Relaxed surfaces of ZnGeP2 (I-42d)

Miller indices refer to the conventional cell with roughly a = 5.4 Å, c = 10.7 Å. A slab's termination, or an adsorbate's site, needn't be the most stable one. Unless it was free, the lattice is the bulk crystal's, which may come from another functional.

A (110) slab (6 Ge, 12 P and 6 Zn atoms), relaxed in r2SCAN+rVV10:
24
Lattice="6.5381 0 0 -2.0683 6.2024 0 0 0 23.5441" pbc="T T F"
P 2.241 5.471 6.579
P -0.058 2.328 6.875
Ge 6.209 0.089 7.354
Zn 2.046 3.307 7.361
Zn 1.349 6.132 8.727
P -0.897 5.406 8.84
P 3.389 2.274 8.944
Ge -0.974 3.083 8.867
P 0.104 2.313 10.8
P 2.336 5.355 10.757
Zn -1.997 6.178 10.81
Ge 2.312 3.035 10.865
Zn -0.963 3.077 12.734
P -0.93 5.414 12.744
Ge 1.278 6.136 12.679
P 3.37 2.254 12.787
P 2.355 5.375 14.6
P 0.137 2.305 14.704
Ge -2.008 6.184 14.677
Zn 2.384 3.031 14.818
Zn 3.08 0.206 16.183
Ge 5.175 3.19 16.191
P -1.092 5.43 16.669
P 3.275 2.37 16.965

A (102) slab (12 Ge, 24 P and 12 Zn atoms), relaxed in r2SCAN+rVV10:
48
Lattice="5.4059 0 0 0 15.1472 0 0 0 23.4525" pbc="T T F"
P 3.988 1.939 6.603
P 4.096 5.642 6.736
P 3.88 13.218 6.703
P 3.979 9.349 6.865
Zn 5.12 11.376 7.318
Zn 5.069 15.121 7.282
Ge 5.096 3.673 7.371
Ge 5.159 7.506 7.466
Zn 2.86 1.814 8.742
Ge 2.84 13.204 8.728
Zn 2.78 5.602 8.789
P 1.443 15.082 8.818
P 1.423 3.704 8.883
P 1.467 7.519 8.932
Ge 2.76 9.46 8.858
P 1.435 11.337 8.863
P 4.161 1.805 10.728
P 4.144 5.568 10.734
P 4.107 13.199 10.724
Ge 0.107 15.05 10.745
Ge 0.105 3.692 10.821
P 4.104 9.401 10.77
Zn 0.087 11.303 10.796
Zn 0.06 7.5 10.855
Zn 2.763 1.787 12.598
Ge 2.808 5.595 12.632
P 1.441 3.719 12.718
P 1.458 7.482 12.725
Ge 2.81 9.385 12.707
P 1.404 11.236 12.729
Zn 2.79 13.131 12.656
P 1.401 15.034 12.682
P 4.17 1.768 14.521
P 4.126 5.583 14.569
P 4.146 9.353 14.634
P 4.138 13.098 14.589
Ge 0.057 14.974 14.595
Zn 0.077 3.685 14.664
Zn 0.157 7.473 14.71
Ge 0.137 11.231 14.724
Ge 2.456 1.781 15.986
Ge 2.393 5.614 16.081
Zn 2.417 13.058 16.134
Zn 2.366 9.314 16.17
P 1.276 15.086 16.588
P 1.393 3.646 16.717
P 1.177 11.216 16.749
P 1.285 7.348 16.85

A (211) slab (10 Ge, 20 P and 10 Zn atoms), relaxed in r2SCAN+rVV10 with the first 14 atoms held:
40
Lattice="6.5381 0 0 -0.1666 10.0582 0 0 0 25.4019" pbc="T T F"
P 2.096 2.16 10.786
Ge 3.103 7.879 11.095
P 0.923 8.587 11.36
Ge 2.068 4.284 11.684
P 6.427 4.974 11.994
Zn 1.034 0.689 12.274
P 5.365 1.415 12.598
Zn 6.372 7.153 12.863
P 4.164 7.897 13.143
Ge 5.337 3.558 13.452
P 3.158 4.266 13.718
Ge 4.137 10.021 14.042
P 2.124 0.653 14.351
Zn 3.103 6.426 14.631
Ge 4.464 3.689 6.969
P 2.132 3.561 7.107
P 0.837 0.087 7.644
P 6.226 6.541 8.102
Zn 2.748 9.581 8.175
Zn 1.7 5.507 8.352
Ge 1.047 2.224 8.667
P 5.362 2.848 8.966
Ge -0.068 8.514 9.208
P 4.317 9.318 9.735
Zn 5.435 5.092 9.801
P 3.165 5.734 10.208
Zn 4.305 1.493 10.5
P 0.917 7.175 14.836
Zn 2.156 2.808 15.304
P 6.468 3.57 15.552
Ge 0.883 9.208 15.895
P 5.357 0.02 16.162
Ge -0.032 5.756 16.335
Zn 4.927 2.303 16.705
P 4.355 6.443 16.683
Zn 3.781 8.591 17.231
Ge 2.939 4.991 17.627
P 2.892 2.777 17.656
P 1.634 8.55 18.079
P 1.164 6.353 18.31

A (001) slab (12 Ge, 24 P and 12 Zn atoms), relaxed in r2SCAN+rVV10:
48
Lattice="5.4059 0 0 0 10.8119 0 0 0 29.8528" pbc="T T F"
P 3.519 1.913 6.809
P 1.854 3.416 6.788
Ge 5.398 2.673 8.133
Ge 0.669 8.704 8.333
Zn 2.977 0.337 8.405
Zn 2.415 4.968 8.395
P 1.262 6.73 9.419
P 4.127 9.429 9.502
P 1.224 1.303 9.59
P 4.168 4.055 9.58
Zn 2.687 8.092 10.81
Zn 2.674 2.705 10.857
Ge 5.387 5.457 10.918
Ge 5.339 10.802 10.958
P 1.33 4.086 12.228
P 4.009 6.774 12.238
P 1.332 9.448 12.225
P 3.99 1.344 12.262
Zn 5.374 2.711 13.569
Ge 2.675 5.409 13.581
Zn 5.378 8.117 13.588
Ge 2.655 10.804 13.593
P 1.312 1.351 14.926
P 4.008 4.055 14.922
P 1.335 6.757 14.926
P 4.008 9.46 14.931
Ge 2.655 2.711 16.259
Zn 5.378 5.398 16.264
Ge 2.675 8.106 16.272
Zn 5.374 10.804 16.283
P 3.99 1.359 17.59
P 1.332 4.067 17.628
P 4.009 6.741 17.615
P 1.33 9.429 17.624
Ge 5.339 2.713 18.895
Ge 5.387 8.058 18.935
Zn 2.687 5.422 19.042
Zn 2.674 10.81 18.996
P 1.224 1.4 20.262
P 4.168 9.46 20.273
P 4.127 4.085 20.351
P 1.262 6.785 20.434
Zn 2.977 2.366 21.448
Ge 0.669 4.811 21.52
Zn 2.415 8.547 21.458
Ge 5.398 0.03 21.72
P 3.519 0.79 23.044
P 1.854 10.099 23.065

A (100) slab (8 Ge, 16 P and 8 Zn atoms), relaxed in r2SCAN+rVV10:
32
Lattice="5.4059 0 0 0 10.6085 0 0 0 24.7519" pbc="T T F"
P 4.458 10.033 6.885
P 0.645 1.012 6.971
Ge 2.637 0.157 8.299
Ge 4.966 2.752 8.318
Zn 5.106 8.428 8.441
Zn 3.232 4.579 8.611
P 4.111 6.587 9.54
P 1.256 3.83 9.58
P 1.478 9.238 9.633
P 3.922 1.342 9.817
Ge 0.084 5.284 10.962
Ge 2.755 7.88 10.986
Zn 5.393 10.554 10.957
Zn 2.588 2.658 11.127
P 1.429 6.568 12.324
P 1.274 1.264 12.428
P 4.076 3.97 12.368
P 4.032 9.275 12.384
Zn 0.115 7.962 13.625
Ge 5.354 2.576 13.766
Zn 2.716 5.25 13.795
Ge 2.619 10.588 13.79
P 4.187 6.646 14.935
P 1.225 3.934 15.119
P 3.998 1.283 15.212
P 1.447 9.134 15.172
Zn 4.877 9.884 16.14
Zn 3.003 3.124 16.311
Ge 3.143 8.057 16.434
Ge 0.066 5.462 16.453
P 2.058 6.317 17.781
P 3.651 4.729 17.867

A (110) slab (10 Ge, 20 P and 10 Zn atoms), relaxed in r2SCAN+rVV10 with the first 16 atoms held:
40
Lattice="6.5381 0 0 -2.0683 6.2024 0 0 0 31.1893" pbc="T T F"
Ge 3.269 0 12.728
P 3.297 2.307 12.704
Zn -1.034 3.101 12.728
P -0.979 5.446 12.752
Ge 0 0 14.639
Zn 2.235 3.101 14.639
P 2.29 5.446 14.615
P 0.028 2.307 14.663
P -1.006 5.408 16.526
Zn 3.269 0 16.55
P 3.325 2.345 16.574
Ge -1.034 3.101 16.55
P 0.056 2.345 18.438
Zn 0 0 18.462
Ge 2.235 3.101 18.462
P 2.263 5.408 18.485
P 2.148 5.528 6.587
P -0.149 2.372 6.851
Zn 1.952 3.351 7.333
Ge 6.124 0.136 7.351
Zn 1.268 6.182 8.748
Ge 5.482 3.127 8.848
P -0.98 5.45 8.839
P 3.304 2.326 8.905
Zn -0.001 0.013 10.82
P 0.02 2.354 10.777
Ge 2.218 3.089 10.813
P 2.254 5.412 10.791
P 3.288 2.311 20.398
Zn -1.035 3.114 20.369
P -1.015 5.455 20.412
Ge 1.183 6.19 20.376
Ge 6.516 0.026 22.342
P 2.27 5.427 22.284
P 0.054 2.348 22.35
Zn 2.302 3.081 22.441
Ge 5.09 3.237 23.838
Zn 2.986 0.25 23.857
P -1.183 5.473 24.338
P 3.183 2.427 24.602
